Relaxed structures: P-3m1 CaI2(0001) on R-3m KNdTe2(0001)

2 cells of CaI2(0001) on 2 of KNdTe2(0001), with [11-20] along [11-20]; the film is strained by +2.8% and +2.8% in the plane and −2.5% along its normal. The learned potential PET-MAD placed the film on the substrate, for up to three pairs of terminations. DFT then relaxed up to 6 Å on each side of the interface, with the rest of the substrate held and the rest of the film rigid, and the same atoms of each slab alone.

The interface (6 Ca, 12 I, 6 K, 6 Nd and 12 Te atoms), relaxed in r2SCAN+rVV10:
42
Lattice="-2.2978 3.9799 0 -6.8934 -3.9799 0 0 0 57.6" pbc="T T F"
K -4.619 -0.016 7.098
Te -6.917 -1.343 9.049
Te -4.573 2.665 9.025
Nd -6.913 1.313 10.862
Nd -2.281 1.332 10.857
Te -4.596 0 12.672
Te 0 0 12.672
K -6.893 -1.327 14.958
K -2.298 -1.327 14.958
Te -4.596 -2.653 17.244
Te -2.298 1.327 17.244
Nd -4.596 0 19.016
Nd 0 0 19.016
Te -6.893 -1.327 20.788
Te -2.298 -1.327 20.788
K -4.596 -2.653 23.074
K -2.298 1.327 23.074
Te -4.596 0 25.36
Te 0 0 25.36
Nd -6.911 -1.337 27.122
Nd -2.279 -1.316 27.153
Te -4.635 -2.675 28.914
Te -2.26 1.349 28.927
K -4.586 0.007 30.81
I -6.903 -1.326 33.432
I -2.296 -1.32 33.442
Ca -4.616 -2.659 35.158
Ca -2.283 1.34 35.166
I -4.592 0.008 36.864
I -0.009 0 36.89
I -6.91 -1.334 40.278
I -2.315 -1.334 40.278
Ca -4.611 -2.659 42.005
Ca -2.313 1.321 42.005
I -4.611 -0.004 43.731
I -0.016 -0.004 43.731
I -6.91 -1.332 47.073
I -2.315 -1.332 47.073
Ca -4.611 -2.659 48.791
Ca -2.313 1.321 48.791
I -4.61 -0.003 50.498
I -0.014 -0.003 50.498

The strained slab of P-3m1 CaI2(0001) alone (6 Ca and 12 I atoms), relaxed in r2SCAN+rVV10:
18
Lattice="-2.2978 3.9799 0 -6.8934 -3.9799 0 0 0 30.24" pbc="T T F"
I -6.912 -1.338 6.629
I -4.614 2.641 6.629
Ca -4.614 -2.664 8.342
Ca -2.316 1.315 8.342
I -4.614 -0.008 10.061
I -0.017 -0.009 10.061
I -6.91 -1.339 13.391
I -4.612 2.641 13.391
Ca -6.908 1.316 15.118
Ca -2.313 1.316 15.118
I -4.611 -0.008 16.844
I -0.015 -0.008 16.844
I -6.909 -1.336 20.187
I -2.314 -1.336 20.187
Ca -6.908 1.317 21.905
Ca -2.312 1.317 21.905
I -4.609 -0.007 23.611
I -0.013 -0.007 23.611
